Relaxed surfaces of SnSc2O4 (Pnma)

Miller indices refer to the conventional cell with roughly a = 9.8 Å, b = 3.2 Å, c = 11.5 Å. A slab's termination, or an adsorbate's site, needn't be the most stable one. Unless it was free, the lattice is the bulk crystal's, which may come from another functional.

A (100) slab (64 O, 32 Sc and 16 Sn atoms), relaxed in r2SCAN with the first 64 atoms held:
112
Lattice="6.3735 0 0 0 11.2454 0 0 0 35.0587" pbc="T T F"
O 0.797 6.725 12.114
O 3.983 6.725 12.114
Sn 0.797 4.444 12.468
Sn 3.983 4.444 12.468
Sn 2.39 10.067 12.555
Sn 5.577 10.067 12.555
O 2.39 1.102 12.909
O 5.577 1.102 12.909
O 2.39 5.395 13.938
O 5.577 5.395 13.938
Sc 0.797 1.301 14.278
Sc 3.983 1.301 14.278
Sc 0.797 6.93 14.3
Sc 3.983 6.93 14.3
O 0.797 10.421 14.305
O 3.983 10.421 14.305
O 2.39 8.076 14.861
O 5.577 8.076 14.861
O 0.797 3.17 15.18
O 3.983 3.17 15.18
O 2.39 0.825 15.736
O 5.577 0.825 15.736
Sc 2.39 4.316 15.741
Sc 5.577 4.316 15.741
Sc 2.39 9.944 15.763
Sc 5.577 9.944 15.763
O 0.797 5.85 16.103
O 3.983 5.85 16.103
O 0.797 10.143 17.132
O 3.983 10.143 17.132
Sn 0.797 1.179 17.486
Sn 3.983 1.179 17.486
Sn 2.39 6.802 17.573
Sn 5.577 6.802 17.573
O 2.39 4.521 17.927
O 5.577 4.521 17.927
O 2.39 0.228 18.956
O 5.577 0.228 18.956
Sc 0.797 4.322 19.296
Sc 3.983 4.322 19.296
O 0.797 6.447 19.323
O 3.983 6.447 19.323
Sc 0.797 9.938 19.317
Sc 3.983 9.938 19.317
O 2.39 8.792 19.879
O 5.577 8.792 19.879
O 0.797 2.453 20.198
O 3.983 2.453 20.198
Sc 2.39 1.307 20.759
Sc 5.577 1.307 20.759
O 2.39 4.798 20.753
O 5.577 4.798 20.753
Sc 2.39 6.924 20.781
Sc 5.577 6.924 20.781
O 0.797 11.018 21.121
O 3.983 11.018 21.121
O 0.797 6.725 22.15
O 3.983 6.725 22.15
Sn 0.797 4.444 22.504
Sn 3.983 4.444 22.504
Sn 2.39 10.067 22.591
Sn 5.577 10.067 22.591
O 2.39 1.102 22.945
O 5.577 1.102 22.945
Sn 3.395 1.771 7.728
Sn 5.64 6.565 7.734
O 5.595 4.472 8.02
O 2.462 3.643 8.132
O 5.547 0.059 8.916
O 2.424 0.213 8.87
Sc 0.864 4.221 9.233
Sc 4.007 4.39 9.3
O 0.717 6.393 9.285
O 4.099 6.474 9.259
Sc 0.785 10.081 9.335
Sc 4.02 10.007 9.408
O 2.376 8.826 9.749
O 5.614 8.782 9.824
O 3.998 2.307 9.857
O 0.789 2.422 10.227
Sc 2.378 6.921 10.534
Sc 5.594 1.255 10.605
O 2.412 4.818 10.673
Sc 2.368 1.32 10.752
O 5.543 4.744 10.835
Sc 5.583 6.916 10.805
O 0.828 11.049 11.085
O 3.97 11.031 11.133
O 2.404 5.408 23.926
O 5.546 5.426 23.974
O 0.831 10.367 24.224
Sc 0.79 1.293 24.254
Sc 4.006 6.943 24.306
O 3.962 10.441 24.386
Sc 3.996 1.298 24.525
Sc 0.779 6.878 24.454
O 5.585 8.045 24.832
O 0.759 3.159 25.235
O 2.376 7.929 25.202
O 3.997 3.203 25.31
Sc 2.354 4.384 25.651
Sc 5.589 4.458 25.724
O 5.657 0.77 25.774
O 2.275 0.852 25.8
Sc 5.51 9.844 25.826
Sc 2.367 10.013 25.759
O 0.826 5.682 26.143
O 3.949 5.836 26.189
O 3.912 9.266 26.926
O 0.779 10.095 27.039
Sn 0.734 0.942 27.324
Sn 2.979 7.393 27.33
